Relaxed structures from a DFT study of an O vacancy near the interface of amorphous Al2O3 on bixbyite In2O3(001)

They can include metastable forms and reference structures, such as a clean host or a free molecule. Learned potentials proposed many of the starting structures, and made any amorphous part.

A reaction's end (Al44HIn48O137, charge +1), relaxed in HSE06:
230
Lattice="10.1571 0 0 0 10.1571 0 0 0 26.5713" pbc="T T T"
O 1.518 1.051 0.006
O 6.95 1.117 -0.002
O 9.537 3.16 0
O 1.905 4.402 0.099
O 6.416 3.977 0.201
O 3.824 9.456 0.366
In 0.114 4.913 1.05
In 2.583 7.846 1.076
In 7.823 2.697 1.159
In 2.701 2.805 1.229
In 5.313 5.451 1.25
In 7.604 7.745 1.176
In 0.131 9.937 1.195
In 5.25 0.566 1.255
O 1.167 6.438 2.147
O 6.292 9.096 2.134
O 9.243 1.291 2.176
O 4.153 4.065 2.239
O 3.968 6.812 2.311
O 1.641 9.201 2.447
O 3.622 1.348 2.546
O 8.727 4.16 2.48
O 6.754 6.347 2.527
O 9.041 8.684 2.508
O 6.441 1.735 2.641
O 1.339 3.658 2.639
In 2.625 5.252 3.341
In 7.763 0.152 3.379
In 9.954 2.72 3.716
In 0.438 7.757 3.696
In 5.497 7.776 3.684
In 4.88 2.702 3.776
In 2.642 0.188 4.033
In 7.765 5.235 4.067
O 1.325 1.736 4.842
O 6.418 3.695 4.833
O 9.071 6.816 4.821
O 3.973 8.74 4.75
O 8.718 1.296 4.895
O 3.631 4.152 4.916
O 1.699 6.375 4.886
O 6.751 9.199 4.872
O 6.296 6.453 5.236
O 1.231 9.133 5.216
O 4.075 1.352 5.284
O 9.182 4.057 5.27
In 0.131 0.519 6.243
In 2.654 7.795 6.232
In 7.728 7.79 6.236
In 5.205 9.987 6.232
In 2.669 2.725 6.254
In 7.754 2.716 6.253
In 5.204 4.917 6.256
In 0.133 5.6 6.253
O 6.321 1.38 7.19
O 1.255 4.069 7.221
O 4.08 6.459 7.203
O 9.162 9.136 7.179
O 3.627 9.222 7.546
O 1.703 1.298 7.59
O 6.785 4.149 7.567
O 8.717 6.381 7.567
O 6.391 8.772 7.632
O 9.105 1.749 7.654
O 4.016 3.686 7.68
O 1.32 6.834 7.651
In 7.742 0.185 8.414
In 2.672 5.265 8.451
In 0.49 2.721 8.782
In 5.565 2.729 8.792
In 4.854 7.81 8.764
In 9.941 7.809 8.774
In 2.671 0.186 9.117
In 7.765 5.267 9.11
O 6.412 6.846 9.843
O 6.791 1.313 9.939
O 4.013 1.752 9.937
O 9.117 3.693 9.881
O 1.326 8.78 9.892
O 8.722 9.234 9.936
O 1.707 4.147 9.993
O 3.633 6.406 9.97
O 6.37 4.088 10.312
O 9.195 6.455 10.336
O 4.083 9.175 10.315
O 1.254 1.387 10.361
In 5.2 0.553 11.322
In 7.794 2.738 11.286
In 0.149 4.908 11.317
In 5.255 5.633 11.291
In 2.684 7.843 11.307
In 7.727 7.813 11.284
In 0.119 10.021 11.305
In 2.682 2.707 11.354
O 4.138 4.065 12.178
O 6.294 9.163 12.223
O 9.185 1.396 12.38
O 1.25 6.45 12.359
O 6.428 1.835 12.617
O 6.812 6.385 12.612
O 9.099 8.792 12.636
O 8.777 4.14 12.654
O 4.036 6.9 12.689
O 1.685 9.218 12.655
O 3.631 1.338 12.849
O 1.38 3.677 12.771
In 7.679 0.157 13.423
In 2.755 5.293 13.406
In 4.945 2.768 13.835
In 0.4 7.774 13.786
In 10.013 2.748 13.926
In 5.528 7.763 13.926
In 7.902 5.327 14.163
In 2.57 0.087 14.271
O 3.933 4.33 14.834
O 8.951 6.989 14.879
O 6.994 8.973 14.862
O 4.182 9.094 14.983
O 1.083 1.429 15.092
O 6.756 3.594 15.065
O 8.7 1.131 15.196
O 5.831 1.294 15.177
O 6.16 6.18 15.268
O 2.155 6.276 15.262
O 9.385 4.165 15.369
O 1.128 8.915 15.424
Al 7.29 2.03 15.782
Al 8.003 8.076 15.921
Al 4.797 0.204 16.049
Al 0 0.178 16.087
Al 6.01 4.734 16.217
O 3.366 1.205 16.284
Al 3.117 4.959 16.302
O 1.668 3.894 16.453
Al 1.928 2.103 16.749
Al 1.732 7.32 16.659
Al 0.109 4.775 16.752
O 9.145 9.051 16.899
O 4.66 4.077 17.16
O 0.194 6.503 17.241
O 7.056 7.634 17.345
O 7.465 4.875 17.372
O 0.642 1.074 17.534
O 5.663 9.997 17.513
O 7.366 2.09 17.553
O 3.06 6.223 17.605
O 1.455 8.532 17.987
Al 9.854 8.098 18.311
Al 8.034 3.511 18.407
O 9.809 3.96 18.372
Al 7.462 6.305 18.375
Al 5.889 8.447 18.446
O 2.442 2.775 18.519
Al 4.165 3.191 18.588
Al 6.566 0.869 18.701
O 4.222 8.196 18.928
O 5.953 6.457 19.231
Al 0.762 0.663 19.262
Al 3.858 6.384 19.286
Al 2.608 8.711 19.277
O 5.04 1.802 19.39
O 8.777 6.938 19.413
Al 1.109 3.544 19.457
O 6.848 9.421 19.555
O 9.749 9.479 19.607
O 6.94 3.89 19.72
O 4.225 4.537 19.712
O 2.457 0.226 19.766
O 7.737 1.436 20.058
O 2.248 7.225 20.125
O 0.288 2.127 20.18
O 1.835 4.673 20.621
Al 5.92 5.242 20.605
Al 8.243 9.823 20.64
Al 3.962 0.948 20.752
Al 6.493 2.538 20.924
O 4.412 6.309 21.193
Al 8.52 6.787 21.218
Al 1.599 6.269 21.427
O 3.095 2.351 21.474
Al 3.63 4.134 21.464
Al 9.269 2.228 21.569
O 5.556 1.183 21.749
O 7.284 5.676 21.696
O 5.449 3.898 21.79
O 7.871 8.366 21.786
O 3.774 9.435 21.768
O 10.038 6.152 21.927
O 9.152 0.5 22.021
O 7.775 2.936 22.115
Al 4.04 7.684 22.194
O 0.2 3.334 22.515
Al 1.865 2.686 22.825
O 2.412 7.238 22.765
O 1.488 0.837 22.894
O 2.797 4.308 23.038
Al 6.949 4.211 23.079
Al 2.957 10.087 23.178
Al 10.002 4.933 23.307
Al 6.957 8.315 23.346
Al 10.144 0.021 23.385
Al 5.711 1.182 23.498
O 5.254 7.709 23.504
O 0.118 8.513 23.937
O 6.886 10.015 24.015
O 4.083 0.881 24.126
O 8.486 4.721 24.114
O 6.131 2.729 24.191
O 6.176 5.353 24.192
O 1.027 5.745 24.416
Al 1.71 7.619 24.43
O 7.968 7.432 24.465
O 1.65 2.848 24.619
O 2.55 9.224 24.609
O 9.467 0.988 24.767
Al 2.355 4.521 24.908
Al 4.926 6.364 24.87
Al 7.558 5.832 25.229
H 3.381 6.989 25.285
Al 7.921 0.318 25.408
O 4.118 4.714 25.421
Al 9.488 7.781 25.44
Al 0.408 2.149 25.623
Al 5.247 3.301 25.599
Al 3.182 0.422 25.736
O 1.02 7.821 26.191
O 6.068 6.732 26.291
O 4.172 2.004 26.41
O 8.716 9.154 26.368
O 8.82 6.341 26.536

A reaction's end (Al44HIn48O137, charge +1), relaxed in HSE06:
230
Lattice="10.1571 0 0 0 10.1571 0 0 0 26.5713" pbc="T T T"
O 9.589 3.22 0.006
O 6.483 4.128 0.096
O 1.919 4.525 0.056
O 3.991 9.616 0.26
H 2.468 5.27 0.36
In 2.924 7.752 0.86
In 7.852 2.698 1.133
In 0.025 4.938 1.129
In 0.26 9.73 1.089
In 7.617 7.743 1.208
In 5.342 0.589 1.266
In 2.737 2.708 1.263
In 5.332 5.518 1.354
O 9.331 1.192 2.062
O 4.176 4.025 2.185
O 1.157 6.308 2.191
O 6.333 9.098 2.179
O 1.812 9.081 2.362
O 3.709 1.313 2.548
O 8.729 4.085 2.503
O 9.127 8.629 2.471
O 6.524 1.754 2.628
O 1.377 3.595 2.565
O 6.858 6.326 2.558
O 4.083 6.751 2.626
In 7.862 0.111 3.338
In 2.671 5.235 3.375
In 10.007 2.639 3.666
In 0.536 7.713 3.654
In 4.937 2.688 3.78
In 5.569 7.761 3.779
In 2.704 0.121 3.996
In 7.835 5.219 4.106
O 1.391 1.699 4.81
O 6.467 3.682 4.84
O 9.145 6.804 4.825
O 4.043 8.761 4.83
O 8.782 1.268 4.858
O 3.683 4.115 4.91
O 1.755 6.35 4.925
O 6.842 9.193 4.883
O 1.278 9.106 5.184
O 4.13 1.342 5.276
O 9.258 4.018 5.254
O 6.386 6.428 5.294
In 0.192 0.493 6.221
In 2.718 2.693 6.243
In 7.814 2.697 6.238
In 2.7 7.785 6.245
In 7.807 7.785 6.246
In 5.257 9.983 6.242
In 5.252 4.899 6.264
In 0.189 5.581 6.252
O 6.378 1.371 7.188
O 1.308 4.046 7.223
O 4.129 6.441 7.212
O 9.231 9.126 7.192
O 1.745 1.278 7.584
O 9.155 1.729 7.634
O 6.839 4.124 7.57
O 8.777 6.362 7.577
O 6.445 8.765 7.641
O 3.67 9.21 7.575
O 4.061 3.667 7.679
O 1.373 6.819 7.671
In 7.793 0.175 8.411
In 2.718 5.247 8.45
In 0.528 2.708 8.771
In 5.609 2.713 8.786
In 4.895 7.802 8.766
In 9.988 7.788 8.782
In 2.706 0.175 9.123
In 7.802 5.252 9.107
O 6.446 6.83 9.841
O 6.829 1.298 9.939
O 4.047 1.747 9.943
O 9.152 3.674 9.881
O 1.357 8.771 9.906
O 8.756 9.22 9.941
O 1.741 4.136 9.999
O 3.668 6.393 9.978
O 6.397 4.076 10.316
O 9.224 6.442 10.346
O 4.112 9.164 10.332
O 1.282 1.376 10.36
In 5.229 0.545 11.317
In 7.82 2.726 11.283
In 0.177 4.895 11.315
In 5.28 5.621 11.286
In 2.708 7.833 11.309
In 7.753 7.8 11.279
In 0.143 10.01 11.306
In 2.705 2.699 11.354
O 4.157 4.06 12.197
O 6.317 9.152 12.221
O 9.209 1.386 12.384
O 1.268 6.441 12.365
O 6.449 1.822 12.619
O 6.827 6.377 12.606
O 9.115 8.784 12.642
O 8.799 4.132 12.652
O 4.051 6.894 12.693
O 1.694 9.203 12.668
O 1.408 3.671 12.788
O 3.639 1.338 12.857
In 7.701 0.146 13.419
In 2.774 5.297 13.414
In 4.954 2.769 13.822
In 0.407 7.758 13.792
In 10.021 2.745 13.921
In 5.536 7.775 13.91
In 7.907 5.322 14.155
In 2.564 0.086 14.27
O 3.996 4.393 14.862
O 8.947 6.983 14.882
O 6.987 8.983 14.865
O 6.739 3.599 15.043
O 4.175 9.095 14.979
O 1.067 1.411 15.092
O 8.685 1.127 15.201
O 5.811 1.305 15.184
O 6.185 6.214 15.264
O 2.121 6.269 15.271
O 9.364 4.149 15.369
O 1.119 8.897 15.449
Al 7.276 2.037 15.772
Al 7.966 8.05 15.921
Al 4.779 0.209 16.044
Al 10.13 0.159 16.087
Al 5.935 4.741 16.157
O 3.347 1.207 16.285
Al 3.089 4.97 16.313
O 1.65 3.887 16.444
Al 1.901 2.09 16.744
Al 0.086 4.773 16.742
Al 1.691 7.332 16.663
O 9.113 9.031 16.9
O 4.626 4.087 17.169
O 0.161 6.494 17.25
O 7.398 4.881 17.352
O 7.009 7.644 17.36
O 0.614 1.058 17.53
O 7.33 2.092 17.547
O 5.62 10.003 17.52
O 3.021 6.234 17.617
O 1.405 8.518 18.025
O 9.759 3.952 18.349
Al 9.802 8.079 18.319
Al 7.976 3.529 18.384
Al 7.392 6.297 18.372
O 2.405 2.763 18.513
Al 5.838 8.457 18.453
Al 4.124 3.193 18.578
Al 6.531 0.876 18.694
O 4.172 8.202 18.947
Al 0.713 0.641 19.254
Al 3.818 6.388 19.294
O 5.896 6.463 19.251
Al 2.557 8.7 19.313
O 5.004 1.817 19.399
Al 1.054 3.531 19.426
O 8.712 6.92 19.422
O 6.793 9.433 19.564
O 9.691 9.467 19.615
O 6.896 3.905 19.715
O 4.174 4.544 19.703
O 2.409 0.221 19.787
O 7.698 1.446 20.056
O 0.241 2.113 20.159
O 2.214 7.228 20.19
O 1.773 4.67 20.573
Al 5.866 5.241 20.616
Al 8.183 9.812 20.643
Al 3.907 0.942 20.758
Al 6.417 2.537 20.903
O 4.357 6.298 21.221
Al 8.458 6.776 21.227
Al 3.562 4.128 21.421
Al 9.175 2.229 21.503
O 3.031 2.347 21.478
Al 1.55 6.228 21.461
O 5.497 1.169 21.737
O 7.217 5.669 21.731
O 5.374 3.89 21.779
O 7.796 8.354 21.793
O 3.711 9.41 21.793
O 9.976 6.132 21.933
O 9.075 0.515 22.009
O 7.7 2.933 22.093
Al 3.952 7.661 22.229
O 0.112 3.327 22.474
Al 1.766 2.684 22.789
O 2.342 7.218 22.843
O 1.42 0.843 22.929
O 2.658 4.356 22.95
Al 6.901 4.192 23.078
Al 2.883 10.07 23.191
Al 9.91 4.916 23.308
Al 10.047 0.06 23.377
Al 6.902 8.281 23.365
Al 5.655 1.184 23.485
O 5.167 7.677 23.568
O 10.122 8.542 23.87
O 6.819 10 24.008
O 4.013 0.907 24.082
O 8.427 4.641 24.139
O 6.068 2.738 24.154
O 6.119 5.268 24.26
O 0.921 5.792 24.426
O 7.869 7.304 24.438
Al 1.502 7.721 24.437
O 1.556 2.935 24.598
O 2.523 9.193 24.629
O 9.415 0.995 24.793
Al 2.277 4.589 24.752
Al 4.983 6.411 24.923
O 3.983 4.904 25.287
Al 7.507 5.677 25.345
Al 7.847 0.327 25.405
Al 9.31 7.775 25.412
Al 5.228 3.484 25.512
Al 0.381 2.139 25.625
Al 3.225 0.537 25.711
O 0.779 7.992 26.183
O 4.138 2.202 26.318
O 6.062 6.758 26.333
O 8.518 9.124 26.327
O 1.574 1.099 26.532
O 6.92 1.224 26.52
O 8.78 6.299 26.551
